Relaxed crystal structures

Ir3Si4 (Pnma), relaxed in r2SCAN:
{"group": "Pnma", "cell": {"a": 18.9, "b": 3.7, "c": 5.809}, "sites": [["Ir", "4c", 0.0314, 0.25, 0.1964], ["Ir", "4c", 0.1763, 0.25, 0.0012], ["Ir", "4c", 0.3262, 0.25, 0.107], ["Si", "4c", 0.1436, 0.25, 0.3884], ["Si", "4c", 0.27, 0.25, 0.7175], ["Si", "4c", 0.4092, 0.25, 0.4226], ["Si", "4c", 0.4503, 0.25, 0.9738]]}

Pt3Si4 (Pnma), relaxed in r2SCAN:
{"group": "Pnma", "cell": {"a": 20.161, "b": 3.818, "c": 5.748}, "sites": [["Pt", "4c", 0.0478, 0.25, 0.2536], ["Pt", "4c", 0.187, 0.25, 0.1069], ["Pt", "4c", 0.3424, 0.25, 0.2472], ["Si", "4c", 0.145, 0.25, 0.4999], ["Si", "4c", 0.2705, 0.25, 0.8207], ["Si", "4c", 0.4428, 0.25, 0.49], ["Si", "4c", 0.4467, 0.25, 1.0252]]}

SrAlSi5 (Pnma), relaxed in r2SCAN:
{"group": "Pnma", "cell": {"a": 12.423, "b": 4.334, "c": 10.613}, "sites": [["Sr", "4c", 0.2481, 0.25, 0.5253], ["Al", "4c", 0.347, 0.25, 0.8098], ["Si", "4c", 0.1429, 0.25, 0.8111], ["Si", "4c", 0.5409, 0.25, 0.5], ["Si", "4c", 0.9572, 0.25, 0.4912], ["Si", "4c", 0.6045, 0.25, 0.2892], ["Si", "4c", 0.9202, 0.25, 0.2681]]}

NaGeSi5 (Pnma), relaxed in r2SCAN:
{"group": "Pnma", "cell": {"a": 12.468, "b": 4.057, "c": 10.758}, "sites": [["Na", "4c", 0.2481, 0.25, 0.5435], ["Si", "4c", 0.3472, 0.25, 0.8188], ["Si", "4c", 0.1581, 0.25, 0.825], ["Si", "4c", 0.5503, 0.25, 0.4926], ["Si", "4c", 0.951, 0.25, 0.4963], ["Si", "4c", 0.5939, 0.25, 0.2779], ["Ge", "4c", 0.9029, 0.25, 0.2776]]}

BaGaSi5 (Pnma), relaxed in r2SCAN:
{"group": "Pnma", "cell": {"a": 12.637, "b": 4.33, "c": 10.619}, "sites": [["Ba", "4c", 0.2468, 0.25, 0.528], ["Ga", "4c", 0.3466, 0.25, 0.8115], ["Si", "4c", 0.1435, 0.25, 0.8124], ["Si", "4c", 0.5407, 0.25, 0.4981], ["Si", "4c", 0.9586, 0.25, 0.495], ["Si", "4c", 0.5977, 0.25, 0.2828], ["Si", "4c", 0.9163, 0.25, 0.2715]]}

BaGaSi5 (Pnma), relaxed in PBEsol:
{"group": "Pnma", "cell": {"a": 12.443, "b": 4.325, "c": 10.506}, "sites": [["Ba", "4c", 0.2474, 0.25, 0.526], ["Ga", "4c", 0.3465, 0.25, 0.8105], ["Si", "4c", 0.1434, 0.25, 0.8107], ["Si", "4c", 0.5402, 0.25, 0.4986], ["Si", "4c", 0.9587, 0.25, 0.4957], ["Si", "4c", 0.5996, 0.25, 0.2826], ["Si", "4c", 0.9151, 0.25, 0.2715]]}

BaGaGeSi4 (Pnma), relaxed in r2SCAN:
{"group": "Pnma", "cell": {"a": 12.679, "b": 4.369, "c": 10.687}, "sites": [["Ba", "4c", 0.2452, 0.25, 0.5288], ["Ga", "4c", 0.3475, 0.25, 0.8105], ["Si", "4c", 0.1458, 0.25, 0.816], ["Si", "4c", 0.5407, 0.25, 0.498], ["Si", "4c", 0.9601, 0.25, 0.4987], ["Si", "4c", 0.5992, 0.25, 0.2843], ["Ge", "4c", 0.9144, 0.25, 0.2724]]}

Si6P (Pnma), relaxed in r2SCAN:
{"group": "Pnma", "cell": {"a": 26.395, "b": 3.919, "c": 5.277}, "sites": [["Si", "4c", 0.0009, 0.25, 0.124], ["P", "4c", 0.1432, 0.25, 0.1303], ["Si", "4c", 0.2863, 0.25, 0.1332], ["Si", "4c", 0.4268, 0.25, 0.131], ["Si", "4c", 0.5729, 0.25, 0.1147], ["Si", "4c", 0.7132, 0.25, 0.1131], ["Si", "4c", 0.8567, 0.25, 0.0968]]}

BaGaSi5 (Pnma), relaxed in r2SCAN:
{"group": "Pnma", "cell": {"a": 12.356, "b": 4.33, "c": 10.797}, "sites": [["Ba", "4c", 0.2475, 0.25, 0.5299], ["Si", "4c", 0.344, 0.25, 0.8093], ["Si", "4c", 0.1463, 0.25, 0.8146], ["Si", "4c", 0.5421, 0.25, 0.4945], ["Ga", "4c", 0.9555, 0.25, 0.4978], ["Si", "4c", 0.596, 0.25, 0.2764], ["Si", "4c", 0.9074, 0.25, 0.2728]]}

BaZnSi5 (Pnma), relaxed in r2SCAN:
{"group": "Pnma", "cell": {"a": 13.25, "b": 4.079, "c": 10.791}, "sites": [["Ba", "4c", 0.2462, 0.25, 0.5346], ["Zn", "4c", 0.34, 0.25, 0.8141], ["Si", "4c", 0.1465, 0.25, 0.8183], ["Si", "4c", 0.5473, 0.25, 0.4933], ["Si", "4c", 0.9499, 0.25, 0.4945], ["Si", "4c", 0.6005, 0.25, 0.2823], ["Si", "4c", 0.9275, 0.25, 0.2705]]}

RaGaSi5 (Pnma), relaxed in r2SCAN:
{"group": "Pnma", "cell": {"a": 12.808, "b": 4.367, "c": 10.673}, "sites": [["Ra", "4c", 0.247, 0.25, 0.5259], ["Ga", "4c", 0.3487, 0.25, 0.8107], ["Si", "4c", 0.142, 0.25, 0.8118], ["Si", "4c", 0.5397, 0.25, 0.4982], ["Si", "4c", 0.9597, 0.25, 0.4947], ["Si", "4c", 0.5959, 0.25, 0.2831], ["Si", "4c", 0.9172, 0.25, 0.2718]]}

Ge3Si3As (Pnma), relaxed in r2SCAN:
{"group": "Pnma", "cell": {"a": 28.233, "b": 3.899, "c": 5.562}, "sites": [["Si", "4c", -0.0013, 0.25, 0.1196], ["As", "4c", 0.1419, 0.25, 0.137], ["Si", "4c", 0.2857, 0.25, 0.1325], ["Si", "4c", 0.4316, 0.25, 0.1335], ["Ge", "4c", 0.5659, 0.25, 0.1147], ["Ge", "4c", 0.7177, 0.25, 0.1138], ["Ge", "4c", 0.8585, 0.25, 0.1451]]}

Si6As (Pnma), relaxed in r2SCAN:
{"group": "Pnma", "cell": {"a": 27.089, "b": 3.863, "c": 5.438}, "sites": [["Si", "4c", 0.0001, 0.25, 0.1229], ["As", "4c", 0.1426, 0.25, 0.1323], ["Si", "4c", 0.2855, 0.25, 0.1289], ["Si", "4c", 0.4293, 0.25, 0.1287], ["Si", "4c", 0.5687, 0.25, 0.1142], ["Si", "4c", 0.7165, 0.25, 0.1128], ["Si", "4c", 0.8573, 0.25, 0.1353]]}
